Relaxed surfaces of SrRh (R-3m)

Miller indices refer to the conventional cell with roughly a = 4.3 Å, c = 24.0 Å. A slab's termination, or an adsorbate's site, needn't be the most stable one. Unless it was free, the lattice is the bulk crystal's, which may come from another functional.

A (0001) slab (4 Rh and 4 Sr atoms), relaxed in r2SCAN:
8
Lattice="4.3176 0 0 -2.1588 3.7392 0 0 0 27.65" pbc="T T F"
Sr 0 2.493 7.779
Rh 0 0 9.704
Rh 2.159 1.246 9.707
Sr 0 2.493 11.737
Sr 2.159 1.246 15.913
Rh 0 0 17.946
Rh 0 2.493 17.943
Sr 2.159 1.246 19.871
